Relaxed structures: Fm-3m Pt(111) on R-3m RbYS2(0001)

9 cells of Pt(111) on 4 of RbYS2(0001), with [1-10] along [1-210]; the film is strained by −3.0% and −3.0% in the plane and +4.2% along its normal. The learned potential PET-MAD placed the film on the substrate, for up to three pairs of terminations. DFT then relaxed up to 6 Å on each side of the interface, with the rest of the substrate held and the rest of the film rigid, and the same atoms of each slab alone.

The interface (Pt54Rb12S24Y12), relaxed in r2SCAN+rVV10:
102
Lattice="-8.095 0 0 4.0475 -7.0104 0 0 0 51.2" pbc="T T F"
Rb -2.05 -3.521 6.876
Rb -4.074 -0.015 6.876
S -4.044 -4.669 8.949
S -0.012 -4.678 8.924
S -6.068 -1.164 8.949
S -2.036 -1.173 8.924
Y -2.047 -5.854 10.425
Y 2.036 -5.836 10.382
Y -4.071 -2.348 10.425
Y 0.012 -2.33 10.382
S 0.011 -7.001 11.889
S -2.012 -3.495 11.889
S 2.007 -3.512 11.888
S -0.017 -0.007 11.888
Rb -4.048 -4.674 14.197
Rb 0 -4.674 14.197
Rb -6.071 -1.168 14.197
Rb -2.024 -1.168 14.197
S -2.024 -5.842 16.529
S 2.024 -5.842 16.529
S -4.048 -2.337 16.529
S 0 -2.337 16.529
Y -2.024 -3.505 18.006
Y 2.024 -3.505 18.006
Y -4.047 0 18.006
Y 0 0 18.006
S -4.048 -4.674 19.482
S 0 -4.674 19.482
S -6.071 -1.168 19.482
S -2.024 -1.168 19.482
Rb -2.024 -5.842 21.814
Rb 2.024 -5.842 21.814
Rb -4.048 -2.337 21.814
Rb 0 -2.337 21.814
S -4.037 -7.005 24.127
S -6.061 -3.5 24.126
S -2.035 -3.514 24.122
S -4.058 -0.009 24.122
Y 0.007 -4.668 25.608
Y -2.017 -1.163 25.609
Y -4.066 -4.682 25.654
Y -6.089 -1.177 25.653
S 2.003 -5.851 27.041
S -0.019 -2.345 27.04
S -2.018 -5.834 27.061
S -4.041 -2.329 27.062
Rb -0.002 -7.006 29.282
Rb -2.013 -3.504 29.283
Pt 3.917 -6.956 32.425
Pt -0.129 -4.617 32.418
Pt 2.565 -4.617 32.422
Pt -4.18 -2.281 32.425
Pt 1.22 -2.284 32.422
Pt -1.488 -6.954 32.452
Pt 1.225 -6.952 32.458
Pt -2.834 -4.62 32.459
Pt -1.477 -2.275 32.451
Pt 0.061 -5.936 34.839
Pt 2.762 -5.933 34.832
Pt -3.986 -3.598 34.839
Pt -1.285 -3.603 34.84
Pt 1.411 -3.597 34.826
Pt -5.333 -1.265 34.84
Pt 0.064 -1.26 34.831
Pt -2.635 -5.938 34.853
Pt -2.636 -1.265 34.852
Pt -3.479 -4.795 37.223
Pt -0.781 -4.795 37.219
Pt 1.917 -4.795 37.211
Pt -4.828 -2.459 37.219
Pt -2.129 -2.459 37.224
Pt 0.568 -2.459 37.211
Pt -6.176 -0.123 37.225
Pt -3.479 -0.121 37.222
Pt -0.78 -0.122 37.214
Pt -3.054 -6.032 39.608
Pt -0.356 -6.032 39.608
Pt 2.342 -6.032 39.608
Pt -4.403 -3.695 39.608
Pt -1.705 -3.695 39.608
Pt 0.993 -3.695 39.608
Pt -5.753 -1.358 39.608
Pt -3.054 -1.358 39.608
Pt -0.356 -1.358 39.608
Pt -4.402 -5.256 41.96
Pt -1.704 -5.256 41.96
Pt 0.994 -5.256 41.96
Pt -5.751 -2.919 41.96
Pt -3.053 -2.919 41.96
Pt -0.355 -2.919 41.96
Pt -7.101 -0.582 41.96
Pt -4.402 -0.582 41.96
Pt -1.704 -0.582 41.96
Pt -1.705 -6.812 44.357
Pt 0.994 -6.812 44.357
Pt 3.692 -6.812 44.357
Pt -3.054 -4.475 44.357
Pt -0.356 -4.475 44.357
Pt 2.343 -4.475 44.357
Pt -4.403 -2.138 44.357
Pt -1.705 -2.138 44.357
Pt 0.994 -2.138 44.357

The strained slab of Fm-3m Pt(111) alone (Pt54), relaxed in r2SCAN+rVV10:
54
Lattice="-8.095 0 0 4.0475 -7.0104 0 0 0 25.6" pbc="T T F"
Pt -1.405 -6.952 6.845
Pt 1.294 -6.952 6.846
Pt 3.992 -6.952 6.846
Pt -2.754 -4.615 6.846
Pt -0.055 -4.615 6.845
Pt 2.643 -4.615 6.846
Pt -4.103 -2.278 6.846
Pt -1.405 -2.278 6.845
Pt 1.294 -2.278 6.845
Pt -3.245 -5.891 9.259
Pt -0.547 -5.891 9.259
Pt 2.151 -5.891 9.259
Pt -4.595 -3.554 9.259
Pt -1.896 -3.554 9.259
Pt 0.802 -3.554 9.259
Pt -5.944 -1.217 9.259
Pt -3.245 -1.217 9.259
Pt -0.547 -1.217 9.259
Pt -5.169 -4.781 11.633
Pt -2.471 -4.781 11.633
Pt 0.227 -4.781 11.633
Pt -6.518 -2.444 11.633
Pt -3.82 -2.445 11.633
Pt -1.122 -2.444 11.633
Pt -7.867 -0.108 11.633
Pt -5.169 -0.108 11.633
Pt -2.471 -0.108 11.633
Pt -2.893 -6.097 14.011
Pt -0.195 -6.097 14.011
Pt 2.503 -6.097 14.011
Pt -4.242 -3.76 14.011
Pt -1.544 -3.76 14.011
Pt 1.154 -3.76 14.011
Pt -5.592 -1.423 14.011
Pt -2.893 -1.423 14.011
Pt -0.195 -1.423 14.011
Pt -4.241 -5.322 16.363
Pt -1.543 -5.322 16.363
Pt 1.155 -5.322 16.363
Pt -5.591 -2.985 16.363
Pt -2.892 -2.985 16.363
Pt -0.194 -2.985 16.363
Pt -6.94 -0.648 16.363
Pt -4.241 -0.648 16.363
Pt -1.543 -0.648 16.363
Pt -1.544 -6.878 18.761
Pt 1.155 -6.878 18.761
Pt 3.853 -6.878 18.761
Pt -2.893 -4.541 18.761
Pt -0.195 -4.541 18.761
Pt 2.504 -4.541 18.761
Pt -4.242 -2.204 18.761
Pt -1.544 -2.204 18.761
Pt 1.155 -2.204 18.761
